Relaxed structures: NaScCdF6

In NaScCdF6, every F atom was replaced by H or Cl. Each began in the structure of NaScCdF6, and the atoms and the lattice relaxed within its symmetry.

NaScCdF6 (P3), relaxed in HSE06 (our DFT code):
{"group": "P3", "cell": {"a": 5.891, "c": 3.361}, "sites": [["Cd", "1c", "2/3", "1/3", 0.7881], ["F", "3d", 0.1029, 0.4114, 0.7935], ["F", "3d", 0.3782, 0.3216, 0.292], ["Na", "1a", 0, 0, 0.9699], ["Sc", "1b", "1/3", "2/3", 0.2973]]}

NaScCdF6 (P3), relaxed in PBEsol (our DFT code):
{"group": "P3", "cell": {"a": 5.872, "c": 3.315}, "sites": [["Cd", "1c", "2/3", "1/3", 0.7961], ["F", "3d", 0.101, 0.4147, 0.7992], ["F", "3d", 0.3709, 0.3141, 0.299], ["Na", "1a", 0, 0, 0.92], ["Sc", "1b", "1/3", "2/3", 0.3013]]}

NaScCdF6 (P3), relaxed in r2SCAN (our DFT code):
{"group": "P3", "cell": {"a": 5.863, "c": 3.322}, "sites": [["Cd", "1c", "2/3", "1/3", 0.7981], ["F", "3d", 0.0993, 0.4151, 0.8013], ["F", "3d", 0.3674, 0.3099, 0.3007], ["Na", "1a", 0, 0, 0.9047], ["Sc", "1b", "1/3", "2/3", 0.3031]]}

NaScCdF6 (P3), relaxed in LDA (Quantum ESPRESSO):
{"group": "P3", "cell": {"a": 5.776, "c": 3.254}, "sites": [["Cd", "1c", "2/3", "1/3", 0.8045], ["F", "3d", 0.0983, 0.4169, 0.8059], ["F", "3d", 0.3622, 0.3063, 0.306], ["Na", "1a", 0, 0, 0.8649], ["Sc", "1b", "1/3", "2/3", 0.3068]]}

NaScCdF6 (P3), relaxed in r2SCAN+SOC (our DFT code):
{"group": "P3", "cell": {"a": 5.864, "c": 3.316}, "sites": [["Cd", "1c", "2/3", "1/3", 0.8007], ["F", "3d", 0.099, 0.416, 0.8033], ["F", "3d", 0.3659, 0.3084, 0.3029], ["Na", "1a", 0, 0, 0.8876], ["Sc", "1b", "1/3", "2/3", 0.3048]]}

NaScCdF6 (P3), relaxed in BLYP (SIESTA):
{"group": "P3", "cell": {"a": 5.996, "c": 3.468}, "sites": [["Cd", "1c", "2/3", "1/3", 0.7872], ["F", "3d", 0.102, 0.4095, 0.7917], ["F", "3d", 0.3775, 0.3247, 0.2904], ["Na", "1a", 0, 0, 0.9809], ["Sc", "1b", "1/3", "2/3", 0.2976]]}

NaScCdH6 (P-6), relaxed in PBEsol (our DFT code):
{"group": "P-6", "cell": {"a": 5.582, "c": 3.225}, "sites": [["Cd", "1e", "2/3", "1/3", 0], ["H", "3j", 0.3219, 0.2971, 0], ["H", "3k", 0.1057, 0.4405, 0.5], ["Na", "1b", 0, 0, 0.5], ["Sc", "1c", "1/3", "2/3", 0]]}

NaScCdH6 (P-6), relaxed in r2SCAN (our DFT code):
{"group": "P-6", "cell": {"a": 5.649, "c": 3.239}, "sites": [["Cd", "1e", "2/3", "1/3", 0], ["H", "3j", 0.3262, 0.2987, 0], ["H", "3k", 0.1066, 0.4384, 0.5], ["Na", "1b", 0, 0, 0.5], ["Sc", "1c", "1/3", "2/3", 0]]}

NaScCdH6 (P-6), relaxed in r2SCAN+SOC (our DFT code):
{"group": "P-6", "cell": {"a": 5.65, "c": 3.238}, "sites": [["Cd", "1e", "2/3", "1/3", 0], ["H", "3j", 0.3265, 0.2988, 0], ["H", "3k", 0.1068, 0.4382, 0.5], ["Na", "1b", 0, 0, 0.5], ["Sc", "1c", "1/3", "2/3", 0]]}

NaScCdH6 (P-6), relaxed in BLYP (SIESTA):
{"group": "P-6", "cell": {"a": 5.838, "c": 3.289}, "sites": [["Cd", "1e", "2/3", "1/3", 0], ["H", "3j", 0.3411, 0.3122, 0], ["H", "3k", 0.124, 0.4351, 0.5], ["Na", "1b", 0, 0, 0.5], ["Sc", "1c", "1/3", "2/3", 0]]}

NaScCdCl6 (P3), unstable to distortion according to a learned potential, relaxed in PBEsol (our DFT code):
{"group": "P3", "cell": {"a": 7.84, "c": 3.558}, "sites": [["Cd", "1c", "2/3", "1/3", 0.7941], ["Cl", "3d", 0.1241, 0.4167, 0.7917], ["Cl", "3d", 0.3914, 0.2827, 0.2924], ["Na", "1a", 0, 0, 0.9748], ["Sc", "1b", "1/3", "2/3", 0.2908]]}

NaScCdCl6 (P3), unstable to distortion according to a learned potential, relaxed in r2SCAN (our DFT code):
{"group": "P3", "cell": {"a": 7.98, "c": 3.576}, "sites": [["Cd", "1c", "2/3", "1/3", 0.7941], ["Cl", "3d", 0.1264, 0.4195, 0.7933], ["Cl", "3d", 0.3908, 0.2766, 0.2925], ["Na", "1a", 0, 0, 0.9678], ["Sc", "1b", "1/3", "2/3", 0.2925]]}

NaScCdCl6 (P3), unstable to distortion according to a learned potential, relaxed in LDA (Quantum ESPRESSO):
{"group": "P3", "cell": {"a": 7.604, "c": 3.553}, "sites": [["Cd", "1c", "2/3", "1/3", 0.7946], ["Cl", "3d", 0.1183, 0.4115, 0.7912], ["Cl", "3d", 0.3885, 0.2877, 0.2931], ["Na", "1a", 0, 0, 0.9742], ["Sc", "1b", "1/3", "2/3", 0.2903]]}

NaScCdCl6 (P3), unstable to distortion according to a learned potential, relaxed in r2SCAN+SOC (our DFT code):
{"group": "P3", "cell": {"a": 7.98, "c": 3.576}, "sites": [["Cd", "1c", "2/3", "1/3", 0.7945], ["Cl", "3d", 0.1263, 0.4195, 0.7938], ["Cl", "3d", 0.3907, 0.2765, 0.293], ["Na", "1a", 0, 0, 0.9642], ["Sc", "1b", "1/3", "2/3", 0.2929]]}

NaScCdCl6 (P3), unstable to distortion according to a learned potential, relaxed in BLYP (SIESTA):
{"group": "P3", "cell": {"a": 8.305, "c": 3.646}, "sites": [["Cd", "1c", "2/3", "1/3", 0.7831], ["Cl", "3d", 0.1339, 0.4246, 0.7833], ["Cl", "3d", 0.3914, 0.2711, 0.2801], ["Na", "1a", 0, 0, 0.0564], ["Sc", "1b", "1/3", "2/3", 0.2821]]}
